Relaxed point defects in Sm2As4O9 (P-1)

Each is one defect in a periodic cell, named by the atoms that it adds and removes. Nearby atoms may have rearranged, and its site needn't be the most stable one. Unless it was free, the lattice is the bulk crystal's, which may come from another functional.

Cl in place of one O atom (As24ClO53Sm12, charge +1), loosely relaxed in r2SCAN:
90
Lattice="-2.5962 -5.6946 -9.23 -8.7206 7.3448 0.0192 0.4407 9.0043 -9.2181" pbc="T T T"
As -8.41 8.648 -17.656
O -1.68 4.752 -16.178
O -8.679 9.094 -16.006
As -5.629 7.109 -15.799
As -5.21 3.934 -15.739
O -2.392 0.766 -15.391
O -4.666 5.63 -15.143
O -3.96 2.997 -15.007
Sm -9.222 6.795 -14.899
Sm -10.374 10.245 -14.669
O -6.725 7.216 -14.397
O -6.316 3.78 -14.335
O -8.2 11.18 -14.305
O -9.07 8.552 -13.358
O -8.64 5.069 -13.278
O -1.83 5.121 -13.28
Sm -4.99 2.067 -12.997
Sm -6.906 9.471 -13.01
Sm -6.139 5.499 -12.792
O -2.686 1.983 -12.666
Sm -8.052 12.898 -12.725
O -4.595 9.286 -12.631
O -10.69 6.675 -12.536
O -3.912 6.669 -12.472
O -4.272 4.198 -12.27
O -6.172 11.56 -12.25
As -9.731 5.219 -11.876
As -2.923 5.2 -11.872
As -10.14 8.399 -11.933
As -3.297 8.372 -11.932
O -6.675 3.265 -11.635
O -7.102 7.492 -11.6
O -8.605 10.628 -11.62
O -4.974 0.218 -11.496
O -4.496 -1.951 -10.287
O -6.449 5.422 -10.287
O -8.234 12.778 -10.299
As -7.003 3.637 -9.988
As -7.27 6.988 -9.984
As -8.871 11.076 -9.967
As -5.087 -0.258 -9.825
As -0.104 7.121 -9.84
Cl -5.249 8.102 -9.312
O -7.238 15.089 -9.25
O -3.675 -4.391 -9.153
O -3.491 0.357 -9.247
O -7.435 10.347 -9.158
O -5.567 2.981 -9.131
As -3.906 3.433 -8.608
As -10.778 3.556 -8.618
As -5.851 11.003 -8.583
As -2.036 -0.377 -8.471
O -2.635 -2.09 -8.159
O -4.363 5.208 -8.163
As -3.453 6.742 -8.241
O -6.488 12.659 -8.083
O -4.028 3.036 -6.927
O -5.91 10.467 -6.923
O -2.286 0.038 -6.808
O -3.953 7.228 -6.695
As -7.933 5.471 -6.585
As -7.566 2.28 -6.516
As -0.748 2.259 -6.521
As -1.135 5.45 -6.528
O -4.716 -0.908 -6.179
O -6.55 6.461 -6.236
O -6.976 3.997 -5.952
O -0.159 3.98 -5.978
O -6.309 1.343 -5.776
O -8.193 8.688 -5.771
Sm -2.816 -2.217 -5.734
Sm -4.738 5.067 -5.646
Sm -3.991 1.197 -5.433
Sm -5.888 8.572 -5.448
O -9.015 5.583 -5.173
O -1.815 2.15 -5.089
O -2.211 5.518 -5.117
O -2.675 -0.504 -4.143
O -4.568 6.847 -4.123
O -4.154 3.414 -4.016
Sm -0.501 0.442 -3.767
Sm -1.667 3.856 -3.477
O -6.905 7.668 -3.461
O -6.216 5.017 -3.304
O -8.484 9.901 -2.991
As -5.66 6.724 -2.714
As -5.263 3.546 -2.623
O -2.199 1.611 -2.413
O -9.179 5.938 -2.274
As -2.508 2.023 -0.757

Cl in place of one O atom (As24ClO53Sm12, charge -1), loosely relaxed in r2SCAN:
90
Lattice="-2.5962 -5.6946 -9.23 -8.7206 7.3448 0.0192 0.4407 9.0043 -9.2181" pbc="T T T"
As -8.647 8.697 -17.564
O -1.727 4.711 -16.136
O -8.698 9.242 -15.918
As -5.213 3.903 -15.765
As -5.669 7.093 -15.742
O -2.398 0.782 -15.068
O -4.685 5.615 -15.145
O -3.956 2.977 -15.007
Sm -9.225 6.819 -14.73
Sm -1.641 2.927 -14.562
O -6.328 3.737 -14.372
O -6.709 7.218 -14.292
O -8.184 11.159 -14.189
O -1.801 5.087 -13.256
O -8.613 5.103 -13.177
O -8.992 8.544 -13.176
Sm -4.972 2.058 -13.018
Sm -6.799 9.417 -12.761
Sm -6.173 5.468 -12.701
O -4.484 9.294 -12.68
Sm -7.985 12.897 -12.676
O -2.649 2.016 -12.521
O -3.847 6.653 -12.53
O -10.676 6.681 -12.439
O -4.272 4.192 -12.292
O -6.095 11.572 -12.167
As -3.212 8.362 -11.962
As -2.922 5.187 -11.867
As -9.758 5.165 -11.811
As -10.121 8.397 -11.795
O -6.68 3.134 -11.702
O -4.948 0.198 -11.558
O -8.527 10.671 -11.505
O -6.612 7.457 -11.368
O -4.357 -1.949 -10.387
O -6.513 5.189 -10.309
O -8.31 12.877 -10.252
As -7.004 3.462 -10.023
As -5.016 -0.297 -9.885
As -0.244 7.226 -9.877
As -8.947 11.167 -9.899
As -6.694 6.943 -9.668
Cl -4.811 9.269 -9.55
O -3.428 0.317 -9.301
O -5.533 2.746 -9.262
O -3.602 -4.42 -9.246
O -7.489 15.228 -9.046
O -7.59 10.513 -8.933
As -4.247 6.828 -8.79
As -3.947 3.375 -8.643
As -10.744 3.498 -8.578
As -1.99 -0.441 -8.489
As -5.996 11.272 -8.525
O -2.624 -2.144 -8.155
O -4.514 5.027 -8.175
O -6.852 12.837 -7.857
O -4.353 7.333 -7.096
O -4.083 2.922 -6.963
O -5.883 10.645 -6.886
O -2.271 0.003 -6.844
As -0.744 2.32 -6.565
As -7.968 5.318 -6.582
As -1.058 5.536 -6.545
As -7.568 2.174 -6.409
O -6.651 6.389 -6.275
O -4.716 -0.937 -6.208
O -6.956 3.927 -5.876
O -0.184 4.002 -5.899
O -8.183 8.716 -5.88
Sm -4.722 5.08 -5.823
Sm -2.838 -2.256 -5.72
Sm -5.869 8.537 -5.671
O -6.332 1.235 -5.648
Sm -3.985 1.161 -5.466
O -2.284 5.546 -5.253
O -9.045 5.505 -5.171
O -1.81 2.122 -5.137
O -4.546 6.827 -4.26
O -2.611 -0.522 -4.199
O -4.137 3.448 -4.099
Sm -9.187 7.785 -3.849
Sm -1.657 3.869 -3.593
O -6.867 7.684 -3.602
O -6.205 5.022 -3.316
O -8.493 9.896 -3.104
As -5.62 6.762 -2.834
As -5.18 3.6 -2.659
O -2.201 1.591 -2.452
O -9.107 6.013 -2.296
As -2.44 2.061 -0.799

Cl in place of one O atom (As24ClO53Sm12, atomic moments summing to 0.6 μB), loosely relaxed in r2SCAN:
90
Lattice="-2.5962 -5.6946 -9.23 -8.7206 7.3448 0.0192 0.4407 9.0043 -9.2181" pbc="T T T"
As -8.394 8.649 -17.653
O -1.667 4.741 -16.177
O -8.665 9.096 -16.004
As -5.603 7.093 -15.819
As -5.198 3.93 -15.73
O -2.358 0.75 -15.381
O -4.622 5.627 -15.187
O -3.938 3.005 -14.992
Sm -9.185 6.778 -14.893
Sm -10.356 10.226 -14.656
O -6.707 7.182 -14.428
O -6.29 3.813 -14.315
O -8.188 11.164 -14.299
O -1.799 5.102 -13.273
O -9.058 8.518 -13.341
O -8.624 5.078 -13.249
Sm -4.976 2.076 -12.998
Sm -6.873 9.445 -13.014
O -2.676 1.956 -12.664
Sm -6.129 5.519 -12.718
O -4.552 9.319 -12.668
Sm -8.02 12.885 -12.734
O -3.87 6.677 -12.531
O -10.686 6.65 -12.44
O -6.141 11.554 -12.269
O -4.241 4.21 -12.224
As -3.277 8.388 -11.957
As -2.894 5.229 -11.868
As -10.13 8.373 -11.915
As -9.735 5.135 -11.847
O -6.619 3.224 -11.632
O -6.936 7.545 -11.644
O -8.538 10.605 -11.606
O -4.959 0.214 -11.506
O -4.504 -1.962 -10.295
O -6.687 5.398 -10.304
O -8.244 12.77 -10.302
As -7.706 6.947 -10.197
As -7.126 3.628 -10.027
As -8.898 11.069 -9.978
As -0.099 7.116 -9.85
As -5.132 -0.28 -9.847
Cl -5.106 8.114 -9.27
O -7.23 15.073 -9.253
O -3.593 0.354 -9.166
O -3.716 -4.386 -9.115
O -5.74 3.108 -8.993
O -7.53 10.391 -9.032
As -4.022 3.52 -8.647
As -10.801 3.55 -8.616
As -5.878 10.972 -8.592
As -2.085 -0.375 -8.482
As -3.53 6.871 -8.254
O -4.401 5.28 -8.155
O -2.646 -2.098 -8.143
O -6.441 12.658 -8.07
O -4.025 3.073 -6.965
O -5.884 10.462 -6.923
O -2.274 0.037 -6.814
As -7.913 5.468 -6.58
O -3.982 7.271 -6.647
As -7.562 2.284 -6.519
As -0.712 2.264 -6.524
As -1.091 5.424 -6.543
O -4.705 -0.911 -6.175
O -6.549 6.451 -6.177
O -6.972 3.989 -5.928
O -0.118 3.963 -5.928
O -6.297 1.337 -5.809
O -8.172 8.668 -5.781
Sm -2.811 -2.225 -5.717
Sm -4.704 5.09 -5.682
Sm -3.979 1.211 -5.482
Sm -5.853 8.565 -5.46
O -9.016 5.568 -5.18
O -1.808 2.145 -5.111
O -2.182 5.519 -5.139
O -2.649 -0.489 -4.167
O -4.547 6.834 -4.114
O -4.136 3.428 -4.039
Sm -9.205 7.774 -3.77
Sm -1.651 3.855 -3.499
O -6.877 7.675 -3.446
O -6.207 5.015 -3.276
O -8.517 9.88 -3.068
As -5.633 6.723 -2.704
As -5.236 3.542 -2.639
O -2.193 1.589 -2.408
O -9.16 5.934 -2.285
As -2.531 2.015 -0.763

Cl in place of one O atom (As24ClO53Sm12, charge +1), relaxed in HSE06:
90
Lattice="-2.5962 -5.6946 -9.23 -8.7206 7.3448 0.0192 0.4407 9.0043 -9.2181" pbc="T T T"
As -8.42 8.648 -17.646
O -1.702 4.756 -16.153
O -8.698 9.103 -16.008
As -5.621 7.103 -15.785
As -5.206 3.93 -15.718
O -2.383 0.755 -15.366
O -4.671 5.626 -15.144
O -3.962 2.994 -14.982
Sm -9.219 6.798 -14.898
Sm -10.378 10.236 -14.675
O -6.722 7.198 -14.398
O -6.323 3.777 -14.329
O -8.2 11.179 -14.3
O -9.065 8.552 -13.368
O -8.649 5.083 -13.284
O -1.834 5.14 -13.28
Sm -4.982 2.073 -12.988
Sm -6.905 9.482 -13.006
Sm -6.147 5.49 -12.805
O -2.681 1.989 -12.683
O -4.596 9.295 -12.651
Sm -8.052 12.894 -12.735
O -10.692 6.679 -12.537
O -3.917 6.675 -12.475
O -4.282 4.213 -12.297
O -6.181 11.572 -12.276
As -10.142 8.398 -11.956
As -9.739 5.228 -11.892
As -2.936 5.209 -11.891
As -3.31 8.376 -11.949
O -6.659 3.256 -11.637
O -7.08 7.489 -11.617
O -8.585 10.619 -11.624
O -4.95 0.216 -11.513
O -4.515 -1.956 -10.309
O -6.463 5.423 -10.312
O -8.246 12.779 -10.327
As -6.996 3.641 -10.002
As -7.264 6.99 -10.008
As -8.864 11.079 -9.985
As -5.083 -0.264 -9.851
As -0.098 7.119 -9.874
Cl -5.259 8.068 -9.306
O -7.244 15.064 -9.25
O -3.501 0.33 -9.24
O -7.439 10.373 -9.155
O -3.673 -4.365 -9.149
O -5.565 3.014 -9.131
As -3.913 3.428 -8.58
As -10.787 3.564 -8.586
As -5.857 10.995 -8.562
As -2.049 -0.377 -8.454
As -3.463 6.747 -8.23
O -2.625 -2.087 -8.129
O -4.334 5.203 -8.142
O -6.466 12.654 -8.065
O -4.048 3.036 -6.906
O -5.931 10.46 -6.909
O -2.307 0.047 -6.802
O -3.948 7.23 -6.691
As -7.914 5.467 -6.566
As -7.557 2.281 -6.495
As -0.744 2.26 -6.502
As -1.128 5.45 -6.509
O -4.71 -0.922 -6.153
O -6.532 6.452 -6.21
O -6.965 3.994 -5.952
O -0.159 3.98 -5.985
O -6.311 1.335 -5.757
O -8.198 8.683 -5.752
Sm -2.815 -2.209 -5.725
Sm -4.729 5.078 -5.639
Sm -3.996 1.186 -5.44
Sm -5.901 8.567 -5.447
O -9.005 5.569 -5.173
O -1.817 2.15 -5.082
O -2.204 5.498 -5.109
O -2.675 -0.5 -4.145
O -4.563 6.847 -4.127
O -4.163 3.429 -4.022
Sm -0.495 0.452 -3.761
Sm -1.672 3.845 -3.478
O -6.9 7.671 -3.481
O -6.212 5.02 -3.305
O -8.49 9.914 -3.017
As -5.662 6.725 -2.732
As -5.274 3.549 -2.641
O -2.178 1.602 -2.413
O -9.152 5.94 -2.299
As -2.5 2.02 -0.769

Cl in place of one O atom (As24ClO53Sm12, atomic moments summing to 0.6 μB), relaxed in HSE06:
90
Lattice="-2.5962 -5.6946 -9.23 -8.7206 7.3448 0.0192 0.4407 9.0043 -9.2181" pbc="T T T"
As -8.408 8.647 -17.639
O -1.693 4.739 -16.15
O -8.686 9.104 -16.002
As -5.593 7.085 -15.803
As -5.193 3.926 -15.708
O -2.35 0.735 -15.352
O -4.623 5.623 -15.184
O -3.942 2.999 -14.964
Sm -9.182 6.78 -14.888
Sm -10.362 10.214 -14.659
O -6.704 7.167 -14.426
O -6.296 3.81 -14.307
O -8.191 11.163 -14.29
O -8.634 5.093 -13.256
O -1.805 5.12 -13.274
O -9.054 8.516 -13.345
Sm -4.972 2.084 -12.985
Sm -6.872 9.457 -13.002
O -2.671 1.96 -12.677
Sm -6.139 5.51 -12.733
O -4.55 9.327 -12.688
Sm -8.021 12.882 -12.743
O -3.876 6.684 -12.534
O -10.693 6.651 -12.442
O -4.255 4.227 -12.251
O -6.151 11.569 -12.288
As -3.283 8.391 -11.977
As -9.745 5.147 -11.867
As -2.909 5.237 -11.887
As -10.133 8.369 -11.932
O -6.918 7.54 -11.66
O -6.605 3.22 -11.632
O -8.523 10.601 -11.61
O -4.934 0.212 -11.522
O -4.516 -1.967 -10.322
O -6.688 5.399 -10.338
O -8.255 12.77 -10.33
As -7.689 6.951 -10.214
As -7.117 3.637 -10.04
As -8.888 11.073 -9.994
As -5.131 -0.289 -9.875
As -0.097 7.114 -9.883
Cl -5.08 8.102 -9.262
O -3.608 0.321 -9.158
O -7.242 15.047 -9.246
O -3.713 -4.367 -9.118
O -5.736 3.135 -9.001
O -7.523 10.409 -9.046
As -4.032 3.528 -8.613
As -10.812 3.551 -8.58
As -5.883 10.968 -8.571
As -2.101 -0.381 -8.47
As -3.519 6.871 -8.233
O -2.64 -2.1 -8.116
O -4.384 5.285 -8.128
O -6.426 12.652 -8.051
O -4.041 3.079 -6.939
O -5.9 10.455 -6.909
O -2.294 0.045 -6.813
As -7.9 5.462 -6.563
O -3.984 7.278 -6.637
As -7.557 2.283 -6.496
As -0.709 2.264 -6.507
As -1.084 5.417 -6.524
O -4.697 -0.924 -6.151
O -6.536 6.441 -6.155
O -6.966 3.987 -5.929
O -0.115 3.959 -5.934
O -6.301 1.33 -5.786
O -8.177 8.659 -5.77
Sm -2.809 -2.22 -5.711
Sm -4.696 5.106 -5.675
Sm -3.985 1.2 -5.491
Sm -5.862 8.556 -5.463
O -9.009 5.554 -5.179
O -1.812 2.143 -5.108
O -2.179 5.496 -5.133
O -2.647 -0.488 -4.174
O -4.544 6.838 -4.114
O -4.144 3.446 -4.044
Sm -9.201 7.783 -3.772
Sm -1.66 3.845 -3.507
O -6.877 7.684 -3.47
O -6.207 5.021 -3.279
O -8.519 9.896 -3.107
As -5.246 3.551 -2.656
As -5.643 6.729 -2.723
O -2.172 1.58 -2.412
O -9.133 5.935 -2.308
As -2.519 2.012 -0.78

Cl in place of one O atom (As24ClO53Sm12, charge -1), loosely relaxed in HSE06:
90
Lattice="-2.5962 -5.6946 -9.23 -8.7206 7.3448 0.0192 0.4407 9.0043 -9.2181" pbc="T T T"
As -8.667 8.699 -17.56
O -1.754 4.719 -16.118
O -8.727 9.251 -15.924
As -5.206 3.901 -15.742
As -5.659 7.089 -15.723
O -2.381 0.771 -15.07
O -4.686 5.612 -15.149
O -3.961 2.973 -14.975
Sm -9.218 6.819 -14.728
Sm -1.644 2.926 -14.572
O -6.336 3.736 -14.372
O -6.705 7.196 -14.29
O -8.191 11.167 -14.19
O -1.814 5.089 -13.262
O -8.613 5.138 -13.167
O -8.983 8.54 -13.184
Sm -4.971 2.07 -13.007
Sm -6.789 9.427 -12.761
Sm -6.188 5.462 -12.707
O -4.476 9.301 -12.687
Sm -7.984 12.889 -12.685
O -2.642 2.025 -12.547
O -3.842 6.66 -12.537
O -10.676 6.691 -12.436
O -4.29 4.207 -12.31
O -6.102 11.585 -12.2
As -3.213 8.359 -11.975
As -2.936 5.191 -11.886
As -9.768 5.182 -11.823
As -10.123 8.402 -11.821
O -6.657 3.127 -11.701
O -4.927 0.2 -11.581
O -8.501 10.661 -11.506
O -6.592 7.458 -11.39
O -4.374 -1.951 -10.413
O -6.517 5.191 -10.329
O -8.333 12.874 -10.278
As -6.994 3.465 -10.035
As -5.012 -0.301 -9.918
As -0.258 7.218 -9.911
As -8.935 11.161 -9.914
As -6.654 6.94 -9.699
Cl -4.795 9.237 -9.533
O -3.435 0.291 -9.304
O -5.531 2.772 -9.257
O -3.594 -4.387 -9.248
O -7.534 15.186 -9.025
O -7.583 10.529 -8.94
As -4.299 6.833 -8.773
As -3.961 3.384 -8.611
As -10.751 3.504 -8.552
As -2.002 -0.436 -8.479
As -5.987 11.259 -8.507
O -2.606 -2.139 -8.135
O -4.526 5.031 -8.146
O -6.819 12.823 -7.843
O -4.393 7.343 -7.09
O -4.105 2.916 -6.942
O -5.896 10.631 -6.874
O -2.294 0.012 -6.844
As -7.958 5.317 -6.562
As -0.738 2.318 -6.547
As -1.042 5.523 -6.535
As -7.561 2.179 -6.392
O -4.708 -0.948 -6.176
O -6.643 6.375 -6.236
O -6.953 3.921 -5.88
O -0.179 3.996 -5.901
O -8.185 8.704 -5.867
Sm -4.718 5.087 -5.813
Sm -2.835 -2.249 -5.712
Sm -5.874 8.519 -5.67
O -6.335 1.235 -5.628
Sm -3.987 1.15 -5.473
O -2.269 5.529 -5.254
O -9.04 5.488 -5.166
O -1.808 2.121 -5.13
O -4.541 6.826 -4.263
O -2.604 -0.519 -4.201
O -4.138 3.465 -4.1
Sm -9.18 7.796 -3.836
Sm -1.658 3.861 -3.599
O -6.862 7.694 -3.615
O -6.208 5.03 -3.313
O -8.495 9.913 -3.13
As -5.623 6.763 -2.85
As -5.19 3.607 -2.678
O -2.178 1.586 -2.453
O -9.075 6.015 -2.311
As -2.434 2.059 -0.811
